Relaxed structures from a DFT study of F on O's site in BeO (P63mc)

They can include metastable forms and reference structures, such as a clean host or a free molecule. Learned potentials proposed many of the starting structures, and made any amorphous part.

A periodic cell (Be112FO111, charge +1), relaxed in HSE06:
224
Lattice="-1.3421 -11.6232 4.3575 -9.3949 -6.9739 -4.3575 9.3949 2.3246 -8.7149" pbc="T T T"
O -0.001 -7.749 -11.426
O -1.342 -5.424 -11.426
O 1.343 -5.423 -11.424
O 2.685 -3.101 -11.429
Be -0.005 -6.201 -10.894
Be 1.331 -3.879 -10.903
O -1.343 -13.173 -9.247
O -0.002 -10.848 -9.247
O -1.343 -8.523 -9.248
O 1.34 -8.525 -9.248
O -2.684 -6.2 -9.247
O 0.003 -6.197 -9.247
O 2.688 -6.196 -9.246
O 1.347 -3.872 -9.246
F 4.026 -3.875 -9.237
O 5.367 -1.556 -9.246
Be -1.347 -14.722 -8.717
Be -0.004 -12.395 -8.717
Be -1.342 -10.072 -8.713
Be 1.34 -10.077 -8.715
Be -0.003 -7.751 -8.713
Be 2.675 -7.772 -8.712
Be -2.683 -7.748 -8.713
Be 4.026 -5.581 -8.661
Be -4.027 -5.423 -8.715
Be -1.345 -5.425 -8.714
Be 1.332 -5.43 -8.706
Be 2.548 -3.021 -8.66
Be 5.504 -3.021 -8.66
Be 6.725 -0.756 -8.712
O -1.34 -14.724 -7.068
O -2.684 -12.399 -7.068
O 0.001 -12.4 -7.067
O 2.684 -12.401 -7.067
O -4.027 -10.075 -7.07
O -1.343 -10.074 -7.069
O 1.342 -10.074 -7.068
O 4.025 -10.074 -7.068
O -5.369 -7.749 -7.066
O -2.684 -7.75 -7.069
O 0 -7.749 -7.069
O 2.683 -7.748 -7.07
O 5.368 -7.748 -7.07
O -4.027 -5.425 -7.066
O -1.342 -5.425 -7.069
O 1.342 -5.424 -7.067
O 4.026 -5.425 -7.077
O 6.71 -5.424 -7.067
O 0.001 -3.101 -7.07
O 2.683 -3.099 -7.077
O 5.369 -3.099 -7.077
O 8.051 -3.1 -7.07
O 4.026 -0.775 -7.067
O 6.709 -0.775 -7.07
Be -2.689 -15.498 -6.538
Be -4.028 -13.173 -6.535
Be -1.345 -13.172 -6.537
Be 1.34 -13.162 -6.545
Be -5.369 -10.85 -6.535
Be -2.685 -10.849 -6.536
Be -0.002 -10.845 -6.538
Be 2.683 -10.844 -6.537
Be -4.025 -8.526 -6.541
Be -1.343 -8.525 -6.536
Be 1.338 -8.526 -6.534
Be 4.026 -8.527 -6.533
Be -5.369 -6.199 -6.543
Be -2.683 -6.201 -6.541
Be -0.006 -6.203 -6.534
Be 2.671 -6.207 -6.522
Be 5.38 -6.207 -6.523
Be -1.346 -3.876 -6.535
Be 1.328 -3.882 -6.523
Be 4.026 -3.875 -6.526
Be 6.723 -3.882 -6.523
Be 2.683 -1.535 -6.523
Be 5.368 -1.535 -6.523
Be 8.054 -1.549 -6.534
Be 6.71 0.779 -6.534
O -5.369 -15.498 -4.889
O -2.686 -15.499 -4.891
O -6.71 -13.173 -4.89
O -4.027 -13.173 -4.89
O -1.342 -13.174 -4.888
O 1.342 -13.179 -4.889
O 2.684 -10.852 -4.889
O -5.369 -10.849 -4.889
O -2.684 -10.849 -4.889
O 0 -10.847 -4.89
O 5.368 -10.847 -4.89
O -6.713 -8.526 -4.892
O -4.026 -8.526 -4.892
O -1.343 -8.523 -4.89
O 1.342 -8.524 -4.89
O 4.025 -8.524 -4.89
O 6.709 -8.523 -4.89
O -5.369 -6.199 -4.88
O -2.682 -6.199 -4.891
O 0 -6.199 -4.889
O 2.684 -6.199 -4.89
O 5.367 -6.199 -4.89
O -1.342 -3.875 -4.89
O 1.342 -3.875 -4.89
O 4.026 -3.875 -4.898
O 6.709 -3.875 -4.89
O 2.684 -1.551 -4.889
O 5.368 -1.551 -4.889
Be -6.711 -14.723 -4.359
Be -4.031 -14.722 -4.358
Be -1.367 -14.719 -4.355
Be -5.369 -12.4 -4.358
Be -2.689 -12.397 -4.357
Be -0.016 -12.379 -4.355
Be -6.712 -10.079 -4.36
Be -4.026 -10.078 -4.36
Be -1.345 -10.071 -4.358
Be 1.341 -10.07 -4.355
Be 4.026 -10.07 -4.355
Be 6.712 -10.071 -4.357
Be -8.056 -7.751 -4.363
Be -5.369 -7.767 -4.387
Be -2.681 -7.751 -4.363
Be 2.684 -7.751 -4.354
Be 5.367 -7.751 -4.355
Be 0 -7.749 -4.357
Be -4.012 -5.416 -4.387
Be -1.338 -5.423 -4.36
Be 1.341 -5.426 -4.353
Be 4.026 -5.426 -4.352
Be 6.711 -5.425 -4.353
Be -0.001 -3.099 -4.355
Be 2.683 -3.1 -4.353
Be 5.369 -3.1 -4.353
Be 4.026 -0.773 -4.354
Be 2.684 -12.386 -4.348
O -8.053 -17.048 -2.709
O -6.711 -14.722 -2.712
O -4.026 -14.723 -2.712
O -8.053 -12.398 -2.711
O -5.369 -12.397 -2.711
O -2.684 -12.398 -2.711
O 0.001 -12.398 -2.712
O -6.711 -10.071 -2.71
O -4.027 -10.071 -2.71
O -1.343 -10.073 -2.711
O 1.342 -10.074 -2.711
O 4.026 -10.074 -2.711
O -5.369 -7.747 -2.714
O -2.687 -7.748 -2.709
O -0.001 -7.749 -2.711
O 2.684 -7.749 -2.711
O 5.368 -7.749 -2.711
O -4.029 -5.425 -2.714
O -1.345 -5.425 -2.71
O 1.341 -5.425 -2.711
O 4.026 -5.424 -2.712
O -2.687 -3.101 -2.71
O -0.001 -3.101 -2.711
O 2.684 -3.101 -2.713
O 1.341 -0.776 -2.712
Be -5.369 -6.199 -2.408
Be -8.052 -15.495 -2.184
Be -5.369 -15.495 -2.185
Be -9.392 -13.174 -2.178
Be -6.711 -13.173 -2.18
Be -4.027 -13.173 -2.18
Be -1.345 -13.172 -2.176
Be -8.055 -10.851 -2.181
Be -5.369 -10.852 -2.181
Be -2.682 -10.851 -2.181
Be 0 -10.844 -2.177
Be 2.684 -10.841 -2.175
Be -6.72 -8.531 -2.188
Be -4.018 -8.531 -2.188
Be -1.338 -8.526 -2.18
Be 1.343 -8.523 -2.178
Be 4.025 -8.523 -2.178
Be -2.674 -6.204 -2.188
Be 0.003 -6.201 -2.181
Be 2.684 -6.2 -2.178
Be -4.025 -3.863 -2.188
Be -1.34 -3.873 -2.18
Be 1.342 -3.876 -2.179
Be -0.001 -1.551 -2.179
Be 2.681 -1.552 -2.184
O -9.398 -17.823 -0.534
O -8.054 -15.496 -0.534
O -5.368 -15.496 -0.534
O -6.712 -13.173 -0.532
O -4.026 -13.173 -0.532
O -1.342 -13.174 -0.533
O -5.369 -10.848 -0.531
O -2.683 -10.849 -0.533
O 0 -10.848 -0.532
O 2.684 -10.849 -0.531
O -4.032 -8.52 -0.531
O -1.346 -8.522 -0.532
O 1.341 -8.524 -0.532
O -2.69 -6.197 -0.531
O 0.001 -6.2 -0.533
O -1.343 -3.875 -0.531
O 1.342 -3.875 -0.532
O -0.001 -1.55 -0.532
Be -8.068 -17.039 -0.03
Be -6.711 -14.72 -0.006
Be -4.024 -14.72 -0.003
Be -5.369 -12.403 0
Be -2.683 -12.401 0
Be -0.002 -12.397 0.001
Be -4.018 -10.096 0.002
Be -1.34 -10.075 0
Be 1.342 -10.073 0
Be -2.675 -7.755 0.009
Be 0.003 -7.751 0
Be -1.318 -5.421 0.002
Be 1.346 -5.425 0
Be 0.003 -3.098 0
O -2.685 -12.399 1.646
O -1.343 -10.074 1.646
O -0.001 -7.749 1.646
Be -4.026 -13.17 2.177
Be -2.682 -10.851 2.18
Be -0.002 -10.85 2.173
Be -1.337 -8.527 2.181

A periodic cell (Be112FO111, charge -1), relaxed in HSE06:
224
Lattice="-1.3421 -11.6232 4.3575 -9.3949 -6.9739 -4.3575 9.3949 2.3246 -8.7149" pbc="T T T"
Be 1.341 -3.946 -11.469
O -0.015 -7.78 -11.414
O -1.334 -5.43 -11.412
O 2.745 -3.061 -11.379
O 1.341 -5.583 -11.29
Be -0.013 -6.237 -10.833
O -1.36 -13.162 -9.242
O -0.001 -10.852 -9.248
O -1.348 -8.534 -9.24
O 1.34 -8.53 -9.238
O -2.683 -6.204 -9.247
O -0.021 -6.22 -9.201
O 2.706 -6.219 -9.202
O 4.037 -3.881 -9.226
O 5.373 -1.549 -9.247
O 1.342 -3.884 -9.122
Be -1.291 -14.796 -8.672
Be -0.001 -12.416 -8.716
Be -1.344 -10.083 -8.713
Be 1.341 -10.081 -8.714
Be -2.685 -7.752 -8.714
Be -0.005 -7.757 -8.698
Be 2.684 -7.756 -8.698
Be -4.018 -5.425 -8.726
Be -1.342 -5.426 -8.698
Be 1.342 -5.4 -8.714
Be 4.028 -5.425 -8.698
Be 0.031 -3.122 -8.722
Be 2.653 -3.121 -8.722
Be 5.364 -3.1 -8.71
Be 4.026 -0.779 -8.72
Be 6.716 -0.772 -8.715
Be 8.092 1.56 -8.707
O -2.693 -12.386 -7.059
O -0.001 -12.398 -7.062
O 2.692 -12.387 -7.06
O -4.032 -10.066 -7.066
O -1.345 -10.076 -7.066
O 1.343 -10.077 -7.067
O 4.032 -10.074 -7.067
O -0.004 -7.76 -7.054
O 2.684 -7.76 -7.055
O -5.374 -7.744 -7.081
O -2.689 -7.75 -7.067
O 5.358 -7.749 -7.076
O -4.017 -5.424 -7.078
O -1.345 -5.426 -7.052
O 4.029 -5.425 -7.053
O 6.705 -5.419 -7.075
O 5.372 -3.098 -7.063
O 8.05 -3.112 -7.069
O 4.033 -0.776 -7.077
O 6.712 -0.778 -7.067
O -1.404 -14.684 -7.02
O 1.342 -5.443 -7.037
O -0.014 -3.096 -7.045
O 2.697 -3.095 -7.045
Be -5.371 -6.19 -6.569
Be 1.342 -3.876 -6.553
Be -2.678 -15.498 -6.509
Be -4.023 -13.175 -6.538
Be -1.344 -13.175 -6.515
Be 1.343 -13.175 -6.515
Be -0.001 -10.857 -6.539
Be -5.374 -10.841 -6.536
Be -2.691 -10.847 -6.536
Be 2.689 -10.85 -6.536
Be -4.038 -8.517 -6.535
Be -1.348 -8.528 -6.536
Be 1.341 -8.53 -6.533
Be 4.029 -8.526 -6.535
Be -2.686 -6.198 -6.534
Be 0.002 -6.201 -6.531
Be 2.682 -6.202 -6.531
Be 5.368 -6.199 -6.534
Be -1.342 -3.873 -6.531
Be 4.025 -3.872 -6.53
Be 6.708 -3.879 -6.532
Be 2.69 -1.555 -6.547
Be 5.371 -1.551 -6.538
Be 8.049 -1.565 -6.531
Be 6.72 0.775 -6.538
O -5.37 -15.498 -4.896
O -2.695 -15.507 -4.869
O -6.709 -13.169 -4.894
O -4.029 -13.175 -4.891
O -1.343 -13.163 -4.873
O 1.343 -13.163 -4.873
O -5.373 -10.848 -4.892
O -2.692 -10.843 -4.89
O -0.001 -10.844 -4.891
O 2.692 -10.844 -4.89
O 5.385 -10.845 -4.889
O -6.73 -8.524 -4.882
O -4.044 -8.516 -4.892
O -1.351 -8.521 -4.892
O 1.344 -8.523 -4.89
O 4.039 -8.523 -4.892
O 6.738 -8.524 -4.914
O -5.397 -6.197 -4.914
O -2.696 -6.197 -4.89
O -0.006 -6.198 -4.884
O 2.687 -6.2 -4.883
O 5.37 -6.201 -4.887
O -1.346 -3.875 -4.881
O 1.341 -3.872 -4.885
O 4.028 -3.875 -4.88
O 6.706 -3.874 -4.886
O 5.368 -1.552 -4.891
O 2.688 -1.548 -4.902
Be -6.708 -14.717 -4.366
Be -4.022 -14.726 -4.354
Be -5.367 -12.397 -4.36
Be -2.683 -12.402 -4.362
Be 0 -12.403 -4.358
Be -4.038 -10.065 -4.364
Be -1.347 -10.073 -4.368
Be 1.346 -10.074 -4.368
Be 4.042 -10.072 -4.364
Be 5.393 -7.751 -4.36
Be -5.41 -7.736 -4.35
Be -2.701 -7.745 -4.364
Be -0.003 -7.745 -4.368
Be 2.694 -7.748 -4.364
Be -4.051 -5.425 -4.359
Be -1.35 -5.424 -4.357
Be 1.342 -5.42 -4.361
Be 4.03 -5.426 -4.355
Be -2.688 -3.104 -4.355
Be 0 -3.099 -4.359
Be 2.682 -3.098 -4.359
Be 5.368 -3.1 -4.355
Be 4.028 -0.774 -4.37
Be -6.717 -10.068 -4.349
Be -6.762 -5.494 -4.316
Be 6.719 -5.431 -4.349
Be -8.055 -7.749 -4.19
O 1.341 -0.755 -2.761
O -6.706 -14.717 -2.719
O -4.03 -14.725 -2.707
O -8.055 -12.409 -2.71
O -5.366 -12.405 -2.713
O -2.692 -12.4 -2.72
O 0 -12.397 -2.711
O -6.701 -10.103 -2.701
O -4.035 -10.071 -2.721
O -1.346 -10.07 -2.724
O 1.346 -10.071 -2.724
O 4.037 -10.071 -2.723
O -5.377 -7.752 -2.698
O 5.365 -7.751 -2.712
O -2.693 -7.744 -2.723
O -0.001 -7.741 -2.73
O 2.69 -7.744 -2.723
O -4.023 -5.426 -2.712
O -1.342 -5.42 -2.711
O 1.342 -5.419 -2.711
O 4.025 -5.42 -2.71
O -2.682 -3.098 -2.709
O 0.003 -3.088 -2.708
O 2.679 -3.087 -2.709
Be -8.044 -15.508 -2.186
Be -5.37 -15.498 -2.18
Be -9.396 -13.187 -2.178
Be -6.71 -13.177 -2.177
Be -4.028 -13.178 -2.181
Be -1.349 -13.179 -2.19
Be -8.055 -10.857 -2.171
Be -5.368 -10.86 -2.178
Be -2.699 -10.853 -2.207
Be 2.7 -10.853 -2.208
Be 0 -10.849 -2.205
Be -4.035 -8.519 -2.183
Be -1.347 -8.509 -2.208
Be 1.344 -8.51 -2.209
Be 4.032 -8.522 -2.187
Be -5.375 -6.197 -2.151
Be -2.689 -6.194 -2.183
Be 0 -6.193 -2.184
Be 2.686 -6.194 -2.183
Be -4.029 -3.876 -2.179
Be -1.339 -3.868 -2.177
Be 1.341 -3.866 -2.175
Be 0.012 -1.528 -2.168
Be 2.67 -1.527 -2.169
Be -6.699 -8.561 -2.118
F -9.394 -17.318 -1.149
O -2.71 -10.858 -0.579
O 2.709 -10.856 -0.579
O -0.001 -10.84 -0.561
O -1.347 -8.499 -0.579
O 1.346 -8.499 -0.579
O -8.036 -15.485 -0.528
O -5.37 -15.499 -0.533
O -6.708 -13.172 -0.531
O -4.028 -13.179 -0.534
O -1.348 -13.172 -0.544
O -5.37 -10.857 -0.531
O -4.022 -8.526 -0.534
O -2.685 -6.195 -0.535
O 0 -6.196 -0.537
O -1.34 -3.875 -0.532
O 1.341 -3.878 -0.528
O 0.017 -1.552 -0.524
Be -1.39 -10.048 -0.099
Be 1.388 -10.048 -0.1
Be -6.719 -14.729 0.007
Be -5.369 -12.403 0.001
Be -2.688 -12.399 -0.012
Be -0.001 -12.413 -0.045
Be -4.035 -10.074 -0.009
Be -2.687 -7.742 -0.007
Be -0.001 -7.748 -0.017
Be -1.343 -5.424 -0.001
Be 1.342 -5.424 0.001
Be 0.003 -3.096 0.01
O -1.423 -10.041 1.487
O 1.422 -10.04 1.486
O -2.681 -12.396 1.635
O -0.001 -7.764 1.632
Be -0.001 -10.774 1.789
Be -2.683 -10.841 2.147
Be -4.018 -13.171 2.181
Be -1.353 -8.534 2.172

A periodic cell (Be112FO111, charge +1), relaxed in DD-r2SCAN (33.8% exact exchange):
224
Lattice="-1.3347 -11.5586 4.3327 -9.3427 -6.9352 -4.3327 9.3427 2.3117 -8.6653" pbc="T T T"
O -0.001 -7.705 -11.36
O -1.335 -5.394 -11.36
O 1.336 -5.393 -11.359
O 2.671 -3.084 -11.361
Be -0.005 -6.167 -10.832
Be 1.323 -3.857 -10.84
O -1.336 -13.1 -9.193
O -0.002 -10.788 -9.194
O -1.336 -8.476 -9.195
O 1.332 -8.477 -9.195
O -2.67 -6.165 -9.194
O 0.003 -6.163 -9.194
O 2.674 -6.16 -9.193
O 1.34 -3.851 -9.193
F 4.003 -3.853 -9.186
O 5.337 -1.548 -9.193
Be -1.34 -14.64 -8.667
Be -0.004 -12.326 -8.667
Be -1.335 -10.016 -8.663
Be 1.332 -10.02 -8.665
Be -2.669 -7.705 -8.663
Be -0.003 -7.707 -8.663
Be 2.66 -7.728 -8.663
Be -4.005 -5.393 -8.665
Be -1.338 -5.395 -8.664
Be 1.324 -5.4 -8.656
Be 6.687 -0.752 -8.662
Be 4.003 -5.547 -8.612
Be 2.536 -3.006 -8.612
Be 5.47 -3.006 -8.612
O -1.333 -14.642 -7.027
O -2.669 -12.33 -7.027
O 0.001 -12.331 -7.027
O 2.669 -12.331 -7.026
O -4.005 -10.019 -7.029
O -1.335 -10.018 -7.028
O 1.334 -10.018 -7.028
O 4.003 -10.018 -7.028
O -5.339 -7.706 -7.025
O -2.67 -7.707 -7.028
O -0.001 -7.706 -7.028
O 2.668 -7.705 -7.029
O 5.338 -7.705 -7.029
O -4.005 -5.395 -7.025
O -1.335 -5.394 -7.028
O 1.334 -5.394 -7.027
O 4.003 -5.394 -7.037
O 6.672 -5.394 -7.027
O 0.001 -3.083 -7.029
O 2.669 -3.083 -7.037
O 5.338 -3.083 -7.037
O 8.006 -3.083 -7.029
O 4.003 -0.771 -7.026
O 6.671 -0.771 -7.029
Be -2.674 -15.412 -6.5
Be -4.006 -13.1 -6.497
Be -1.338 -13.099 -6.499
Be 1.332 -13.089 -6.507
Be -5.339 -10.789 -6.497
Be -2.67 -10.789 -6.498
Be -0.002 -10.785 -6.5
Be 2.668 -10.784 -6.499
Be -4.003 -8.479 -6.503
Be -1.336 -8.477 -6.499
Be 1.331 -8.478 -6.496
Be 4.003 -8.479 -6.496
Be -5.339 -6.164 -6.505
Be -2.669 -6.166 -6.503
Be -0.006 -6.168 -6.496
Be 2.656 -6.172 -6.485
Be 5.35 -6.172 -6.485
Be -1.339 -3.854 -6.498
Be 1.321 -3.86 -6.485
Be 4.003 -3.853 -6.488
Be 6.685 -3.86 -6.485
Be 2.668 -1.527 -6.485
Be 5.338 -1.527 -6.485
Be 8.009 -1.54 -6.496
Be 6.672 0.774 -6.496
O -5.34 -15.412 -4.861
O -2.671 -15.413 -4.862
O -6.674 -13.1 -4.862
O -4.005 -13.1 -4.861
O -1.334 -13.101 -4.86
O 1.335 -13.106 -4.86
O -5.339 -10.788 -4.861
O -2.67 -10.788 -4.861
O 0 -10.787 -4.862
O 2.669 -10.792 -4.861
O 5.338 -10.787 -4.862
O -6.675 -8.478 -4.863
O -4.004 -8.478 -4.863
O -1.335 -8.476 -4.861
O 1.335 -8.477 -4.862
O 4.003 -8.476 -4.862
O 6.672 -8.476 -4.861
O -5.339 -6.165 -4.851
O -2.668 -6.165 -4.863
O 0 -6.165 -4.861
O 2.669 -6.164 -4.862
O 5.337 -6.164 -4.862
O -1.335 -3.853 -4.861
O 1.335 -3.853 -4.862
O 4.003 -3.853 -4.869
O 6.672 -3.853 -4.862
O 2.669 -1.542 -4.861
O 5.337 -1.542 -4.861
Be -5.339 -7.723 -4.361
Be -3.99 -5.386 -4.361
Be -6.674 -14.641 -4.333
Be -4.009 -14.64 -4.332
Be -1.359 -14.638 -4.33
Be -5.34 -12.331 -4.332
Be -2.674 -12.328 -4.332
Be -0.016 -12.311 -4.329
Be 2.669 -12.318 -4.323
Be -6.675 -10.022 -4.335
Be -4.004 -10.022 -4.335
Be -1.337 -10.015 -4.332
Be 1.334 -10.014 -4.33
Be 4.003 -10.014 -4.33
Be 6.674 -10.015 -4.332
Be -8.012 -7.708 -4.337
Be -2.667 -7.707 -4.337
Be 0 -7.706 -4.331
Be 2.668 -7.707 -4.329
Be 5.337 -7.707 -4.329
Be -1.331 -5.393 -4.334
Be 1.333 -5.395 -4.328
Be 4.003 -5.396 -4.327
Be 6.673 -5.395 -4.328
Be -0.001 -3.081 -4.33
Be 2.667 -3.082 -4.328
Be 5.339 -3.082 -4.328
Be 4.003 -0.769 -4.328
O -8.008 -16.953 -2.692
O -6.674 -14.64 -2.695
O -4.004 -14.641 -2.696
O -8.009 -12.329 -2.695
O -5.339 -12.328 -2.695
O -2.669 -12.329 -2.695
O 0.001 -12.33 -2.696
O -6.674 -10.015 -2.694
O -4.005 -10.015 -2.694
O -1.335 -10.017 -2.695
O 1.334 -10.018 -2.695
O 4.003 -10.018 -2.695
O -5.34 -7.703 -2.696
O -2.672 -7.705 -2.693
O -0.001 -7.706 -2.695
O 2.669 -7.706 -2.695
O 5.338 -7.706 -2.695
O -4.007 -5.395 -2.696
O -1.338 -5.395 -2.694
O 1.334 -5.394 -2.695
O 4.004 -5.394 -2.696
O -2.672 -3.084 -2.694
O -0.001 -3.083 -2.695
O 2.669 -3.084 -2.696
O 1.333 -0.772 -2.695
Be -5.339 -6.165 -2.384
Be -8.008 -15.409 -2.171
Be -5.339 -15.409 -2.171
Be -9.34 -13.101 -2.165
Be -6.674 -13.1 -2.167
Be -4.005 -13.1 -2.167
Be -1.338 -13.098 -2.163
Be -8.011 -10.791 -2.168
Be -5.339 -10.792 -2.168
Be -2.668 -10.79 -2.168
Be 0 -10.784 -2.164
Be 2.669 -10.781 -2.162
Be -6.683 -8.484 -2.175
Be -3.996 -8.484 -2.175
Be -1.331 -8.478 -2.167
Be 1.335 -8.475 -2.165
Be 4.003 -8.475 -2.165
Be -2.659 -6.169 -2.175
Be 0.003 -6.166 -2.168
Be 2.669 -6.165 -2.165
Be -1.333 -3.852 -2.167
Be 1.334 -3.854 -2.165
Be -4.003 -3.842 -2.175
Be -0.001 -1.542 -2.166
Be 2.666 -1.544 -2.17
O -9.346 -17.723 -0.53
O -8.01 -15.41 -0.53
O -5.339 -15.41 -0.53
O -6.674 -13.1 -0.528
O -4.004 -13.099 -0.528
O -1.335 -13.101 -0.529
O -5.34 -10.787 -0.528
O -2.669 -10.789 -0.53
O -0.001 -10.788 -0.528
O 2.669 -10.789 -0.527
O -4.01 -8.472 -0.528
O -1.339 -8.474 -0.528
O 1.333 -8.477 -0.528
O -2.676 -6.163 -0.528
O 0 -6.166 -0.53
O -1.337 -3.853 -0.527
O 1.334 -3.853 -0.528
O -0.001 -1.541 -0.528
Be -8.023 -16.944 -0.028
Be -6.674 -14.638 -0.005
Be -4.002 -14.638 -0.002
Be -5.339 -12.333 0
Be -2.668 -12.332 0
Be -0.003 -12.328 0.002
Be -3.996 -10.04 0.003
Be -1.333 -10.019 0.001
Be 1.334 -10.017 0.001
Be -2.66 -7.712 0.009
Be 0.002 -7.707 0.001
Be -1.312 -5.391 0.003
Be 1.338 -5.395 0
Be 0.003 -3.081 0
O -2.67 -12.33 1.637
O -1.336 -10.018 1.637
O -0.001 -7.706 1.637
Be -4.004 -13.097 2.165
Be -2.668 -10.791 2.168
Be -0.002 -10.79 2.162
Be -1.33 -8.479 2.169
